Relaxed surfaces of Cs2GePb (R3)

Miller indices refer to the conventional cell with roughly a = 20.3 Å, c = 24.8 Å. A slab's termination, or an adsorbate's site, needn't be the most stable one. Unless it was free, the lattice is the bulk crystal's, which may come from another functional.

A (10-11) slab (32 Cs, 16 Ge and 16 Pb atoms), relaxed in r2SCAN with the first 24 atoms held:
64
Lattice="14.3549 0 0 0.0311 14.3549 0 0 0 30.6733" pbc="T T F"
Cs 7.883 2.333 12.675
Cs 6.105 12.186 12.732
Cs 1.112 1.957 13.075
Cs 13.591 12.313 13.055
Cs 4.581 4.849 13.171
Cs 9.527 9.668 13.286
Ge 0.824 6.228 13.407
Ge 13.501 8.194 13.446
Ge 13.38 6.376 15.242
Ge 1.017 8.031 15.218
Cs 12.131 2.231 15.481
Cs 2.418 11.963 15.47
Cs 9.345 6.41 15.646
Cs 5.148 8.27 15.687
Cs 4.809 0.785 15.815
Cs 9.614 13.244 15.98
Pb 8.245 2.525 16.645
Cs 12.427 9.566 16.749
Cs 1.895 4.768 16.752
Ge 0.994 0.82 16.858
Pb 6.014 4.604 16.859
Ge 6.353 11.708 16.862
Ge 13.563 13.348 16.872
Ge 8.157 9.896 17.047
Cs 9.481 4.901 8.175
Cs 13.651 1.905 8.258
Cs 4.681 9.638 8.297
Cs 1.142 12.447 8.465
Cs 7.998 12.216 8.643
Cs 5.856 2.193 8.713
Pb 9.777 1.109 9.433
Pb 8.19 8.344 9.532
Pb 5.974 6.151 9.557
Pb 11.844 13.148 9.583
Cs 12.082 9.11 9.849
Ge 4.431 13.48 9.793
Cs 2.095 5.214 9.858
Ge 2.582 0.942 9.953
Pb 11.929 1.195 11.603
Ge 4.41 0.837 11.736
Pb 8.184 6.169 11.731
Pb 6.033 8.341 11.746
Ge 2.669 13.34 11.65
Pb 9.784 13.427 11.835
Cs 11.968 5.157 12.024
Cs 2.27 9.319 11.974
Ge 1.129 13.354 18.612
Ge 13.551 0.749 18.714
Cs 2.315 9.678 18.693
Ge 6.217 9.885 18.701
Ge 8.011 11.701 18.845
Pb 8.339 4.615 18.928
Pb 6.192 2.455 19.044
Cs 12.28 4.352 19.137
Cs 9.543 0.645 19.823
Cs 4.905 13.09 19.919
Pb 13.293 8.005 20.098
Cs 2.207 2.206 20.188
Cs 9.246 8.419 20.226
Cs 5.207 6.476 20.375
Pb 1.235 6.152 20.533
Cs 13.007 11.916 20.673
Pb 1.419 8.455 22.406
Pb 13.208 7.003 22.894

A (10-11) slab (32 Cs, 16 Ge and 16 Pb atoms), relaxed in r2SCAN with the first 24 atoms held:
64
Lattice="14.3549 0 0 0.0311 14.3549 0 0 0 30.6733" pbc="T T F"
Cs 7.883 2.333 12.675
Cs 6.105 12.186 12.732
Cs 1.112 1.957 13.075
Cs 13.591 12.313 13.055
Cs 4.581 4.849 13.171
Cs 9.527 9.668 13.286
Ge 0.824 6.228 13.407
Ge 13.501 8.194 13.446
Ge 13.38 6.376 15.242
Ge 1.017 8.031 15.218
Cs 12.131 2.231 15.481
Cs 2.418 11.963 15.47
Cs 9.345 6.41 15.646
Cs 5.148 8.27 15.687
Cs 4.809 0.785 15.815
Cs 9.614 13.244 15.98
Pb 8.245 2.525 16.645
Cs 12.427 9.566 16.749
Cs 1.895 4.768 16.752
Ge 0.994 0.82 16.858
Pb 6.014 4.604 16.859
Ge 6.353 11.708 16.862
Ge 13.563 13.348 16.872
Ge 8.157 9.896 17.047
Cs 9.478 4.902 8.174
Cs 13.65 1.904 8.251
Cs 4.676 9.653 8.311
Cs 1.141 12.449 8.463
Cs 7.999 12.22 8.632
Cs 5.863 2.192 8.708
Pb 9.779 1.111 9.422
Pb 5.971 6.152 9.549
Pb 8.183 8.349 9.523
Pb 11.845 13.147 9.571
Ge 4.431 13.482 9.783
Ge 2.583 0.945 9.944
Cs 2.106 5.187 9.876
Cs 12.07 9.114 9.869
Pb 11.932 1.193 11.592
Ge 2.669 13.342 11.64
Ge 4.41 0.837 11.727
Pb 8.184 6.17 11.72
Pb 6.034 8.339 11.744
Pb 9.784 13.429 11.823
Cs 11.964 5.153 12.04
Cs 2.27 9.316 11.983
Ge 1.132 13.353 18.609
Ge 13.551 0.745 18.714
Cs 2.306 9.671 18.703
Ge 6.215 9.884 18.698
Ge 8.011 11.699 18.844
Pb 8.337 4.614 18.927
Pb 6.19 2.452 19.041
Cs 12.265 4.33 19.227
Cs 9.546 0.634 19.821
Cs 4.901 13.087 19.92
Pb 13.281 8.006 20.087
Cs 2.2 2.215 20.191
Cs 9.25 8.415 20.232
Cs 5.202 6.48 20.382
Pb 1.242 6.155 20.499
Cs 13.045 11.899 20.705
Pb 1.366 8.444 22.406
Pb 13.203 6.884 22.844

A (2-1-13) slab (64 Cs, 32 Ge and 32 Pb atoms), relaxed in r2SCAN with the first 61 atoms held:
128
Lattice="14.3549 0 0 -0.0311 32.1263 0 0 0 30.842" pbc="T T F"
Ge 9.883 0.493 12.619
Cs 8.249 29.322 12.575
Ge 6.312 8.458 12.699
Cs 9.596 12.785 12.674
Ge 0.913 20.477 12.711
Cs 1.869 24.281 12.72
Cs 4.71 5.212 12.766
Pb 5.912 24.526 12.773
Pb 2.405 0.295 12.869
Cs 2.257 14.514 12.855
Cs 4.948 20.823 12.923
Pb 8.286 16.566 12.975
Ge 0.76 5.963 13.259
Cs 2.164 9.46 13.467
Ge 0.792 18.056 13.53
Cs 12.106 16.099 13.71
Ge 13.284 7.579 14.082
Cs 13.181 1.24 14.204
Ge 13.276 19.713 14.18
Cs 6.409 0.713 14.361
Cs 9.484 4.214 14.386
Cs 9.499 8.643 14.476
Cs 9.144 20.025 14.604
Cs 4.726 27.828 14.638
Cs 4.766 17.252 14.776
Pb 13.052 25.198 14.781
Ge 13.298 5.13 14.886
Cs 6.337 11.887 14.864
Cs 13.171 11.51 15.048
Cs 9.082 24.86 15.007
Cs 2.162 3.267 15.529
Cs 12.047 29.162 15.539
Pb 0.936 27.128 15.604
Ge 0.754 6.766 15.705
Cs 4.61 7.789 16.169
Pb 2.449 12.417 16.245
Cs 1.866 20.392 16.238
Pb 6.048 4.175 16.313
Pb 1.09 24.238 16.545
Pb 8.264 28.441 16.47
Cs 2.205 30.792 16.576
Ge 9.821 12.331 16.651
Ge 6.136 20.51 16.667
Cs 5.133 24.002 16.66
Cs 9.712 0.027 16.831
Cs 8.188 15.627 16.777
Cs 0.702 15.859 17.036
Cs 12.218 22.1 17.068
Pb 8.05 6.349 17.326
Ge 11.629 14.031 17.293
Pb 4.524 14.322 17.435
Pb 6.081 30.384 17.445
Ge 8.099 21.998 17.454
Cs 11.897 7.394 17.587
Pb 13.256 26.055 17.709
Cs 11.875 18.174 17.807
Pb 4.539 11.297 18.193
Ge 7.94 19.532 18.203
Ge 13.438 31.746 18.169
Pb 8.279 3.433 18.267
Ge 11.652 11.658 18.331
Cs 8.698 7.273 8.132
Pb 13.349 12.188 8.234
Cs 4.542 14.889 8.423
Cs 13.075 31.524 8.504
Cs 9.537 12.224 8.716
Cs 6.543 31.162 8.66
Pb 0.823 14.383 9.25
Cs 12.01 16.386 9.421
Cs 8.555 19.711 9.682
Pb 6.128 23.409 9.837
Cs 4.561 26.929 9.753
Pb 2.449 31.638 9.788
Pb 8.187 15.64 10.005
Cs 2.109 18.216 10.118
Cs 5.059 11.02 10.222
Pb 1.288 11.505 10.172
Ge 9.818 31.799 10.198
Ge 6.175 7.677 10.292
Cs 8.123 2.903 10.481
Cs 0.936 3.041 10.659
Cs 12.617 9.245 10.746
Pb 7.981 25.725 10.779
Pb 4.579 1.385 10.987
Ge 11.611 1.388 10.971
Ge 8.154 9.229 11.04
Pb 5.915 17.399 11.11
Pb 13.184 13.081 11.27
Cs 11.423 27 11.319
Cs 11.865 5.269 11.569
Ge 8.063 6.744 11.75
Ge 13.456 18.904 11.779
Pb 4.48 30.489 11.804
Ge 11.682 31.045 11.793
Pb 8.348 22.872 11.864
Pb 6.155 14.502 12.046
Cs 12.274 22.331 11.968
Cs 0.603 29.205 12.197
Cs 12.171 3.244 18.383
Pb 6.045 27.45 18.387
Cs 0.709 9.926 18.527
Ge 0.917 1.363 18.918
Cs 2.18 5.115 18.925
Cs 8.268 9.913 18.971
Ge 9.834 13.309 19.028
Cs 9.253 25.457 19.04
Cs 5.032 1.529 19.106
Ge 6.303 21.33 19.133
Cs 4.516 18.257 19.194
Cs 2.095 27.414 19.189
Pb 6.04 5.266 19.311
Pb 2.436 13.186 19.356
Pb 8.248 29.402 19.42
Ge 0.691 18.709 19.525
Ge 0.889 31.133 19.941
Cs 2.002 22.115 20.202
Ge 13.151 20.259 20.331
Cs 12.069 29.247 20.277
Ge 13.317 0.607 20.479
Cs 6.425 13.387 20.603
Cs 13.135 13.965 20.578
Cs 9.752 16.814 20.696
Cs 9.631 21.28 20.838
Ge 13.196 17.787 21.077
Cs 4.839 29.9 21.077
Cs 1.942 16.332 22
Ge 0.486 19.474 22.029
Cs 1.415 1.379 22.575

A (21-31) slab (64 Cs, 32 Ge and 32 Pb atoms), relaxed in r2SCAN with the first 77 atoms held:
128
Lattice="14.3549 0 0 -0.0932 32.0706 0 0 0 32.5202" pbc="T T F"
Ge 13.329 12.299 12.505
Cs 9.515 11.349 12.938
Cs 12.078 20.801 12.948
Pb 8.081 14.982 12.995
Pb 4.586 7.016 13.107
Pb 6.112 23.06 13.113
Cs 12.218 30.624 13.089
Ge 11.691 6.728 13.254
Ge 13.276 26.881 13.266
Cs 9.144 27.408 13.271
Ge 8.099 30.871 13.403
Cs 6.399 3.499 13.512
Cs 4.757 19.28 13.474
Cs 13.233 3.42 13.924
Pb 2.512 4.922 13.916
Cs 1.866 28.935 13.957
Pb 6.079 12.868 14.126
Pb 8.295 21.114 14.083
Ge 6.136 29.349 14.12
Ge 9.883 5.195 14.229
Ge 0.792 25.367 14.202
Cs 2.193 11.695 14.382
Cs 2.226 0.925 14.615
Pb 0.967 19.632 14.614
Ge 9.914 7.703 14.855
Pb 5.943 15.807 14.996
Ge 6.281 31.78 14.956
Pb 8.286 24.029 15.06
Pb 2.437 7.784 15.163
Cs 13.212 9.419 15.208
Cs 1.9 15.617 15.16
Cs 4.766 25.881 15.592
Cs 6.44 9.229 15.724
Pb 13.083 17.816 15.664
Ge 11.714 6.135 15.775
Ge 7.94 29.991 15.825
Cs 9.561 1.242 15.874
Pb 8.31 13.986 15.892
Cs 12.106 24.337 15.875
Pb 4.601 5.808 15.981
Pb 6.116 22.081 16.035
Cs 12.429 13.963 16.086
Cs 9.113 17.794 16.07
Ge 13.346 0.288 16.489
Cs 2.257 22.702 16.63
Pb 13.287 20.672 16.735
Cs 11.875 28.859 16.674
Ge 0.729 30.731 17.288
Cs 0.764 5.049 17.392
Cs 8.311 5.69 17.466
Pb 1.121 18.652 17.49
Cs 4.672 2.084 17.574
Cs 4.679 29.886 17.593
Cs 5.164 18.601 17.748
Cs 9.743 10.793 17.755
Cs 9.596 21.52 17.905
Cs 4.979 13.705 18.049
Ge 0.816 1.099 18.113
Cs 8.188 26.507 18.093
Cs 0.702 26.853 18.063
Ge 0.944 13.328 18.199
Cs 11.959 2.981 18.741
Cs 2.267 9.772 18.69
Ge 13.5 11.619 18.884
Ge 13.267 31.533 18.931
Pb 8.112 2.145 19.42
Cs 12.109 7.964 19.373
Cs 9.453 30.583 19.364
Pb 6.144 10.223 19.538
Cs 12.249 17.787 19.515
Pb 4.524 26.25 19.532
Ge 13.307 14.044 19.691
Cs 9.176 14.571 19.696
Ge 11.629 25.962 19.679
Ge 8.13 18.034 19.828
Cs 4.788 6.443 19.899
Cs 6.337 22.733 19.937
Cs 1.349 13.015 7.94
Cs 12.907 26.931 9.567
Ge 13.112 12.857 10.065
Cs 12.083 9.47 10.464
Ge 0.701 11.294 10.904
Cs 5.519 31.445 11.24
Cs 4.436 14.486 11.276
Ge 0.746 13.805 11.435
Cs 9.604 23.655 11.394
Cs 4.736 26.501 11.534
Cs 1.039 7.561 11.614
Cs 8.195 7.039 11.817
Ge 0.985 26.201 11.819
Cs 11.967 15.688 12.091
Cs 2.149 22.634 12.244
Ge 13.484 24.505 12.398
Cs 13.37 22.778 20.176
Cs 2 16.051 20.268
Pb 5.963 32.023 20.443
Pb 8.298 8.224 20.501
Pb 2.425 24.27 20.492
Ge 9.88 24.288 20.529
Ge 0.846 12.544 20.615
Ge 6.107 16.704 20.73
Cs 2.204 30.985 20.699
Pb 0.966 6.64 21.039
Ge 9.771 26.774 21.231
Ge 6.429 19.198 21.284
Pb 5.841 2.827 21.391
Pb 8.433 11.136 21.44
Pb 2.448 27.268 21.522
Cs 12.909 28.681 21.658
Cs 1.882 2.85 21.825
Pb 12.933 5.051 22.051
Ge 11.62 25.276 22.162
Pb 8.218 0.949 22.297
Cs 12.191 11.72 22.294
Cs 5.463 13.252 22.29
Ge 8.035 17.352 22.29
Cs 9.52 20.559 22.293
Cs 6.4 28.663 22.295
Cs 9.049 4.721 22.517
Pb 6.169 9.272 22.482
Pb 4.524 25.213 22.492
Cs 2.285 9.766 23.022
Pb 13.178 7.847 23.18
Cs 8.252 24.898 23.706
Cs 0.617 24.981 23.832
Pb 0.992 5.963 24.03
Cs 5.119 17.917 24.105
Cs 9.557 8.655 24.234
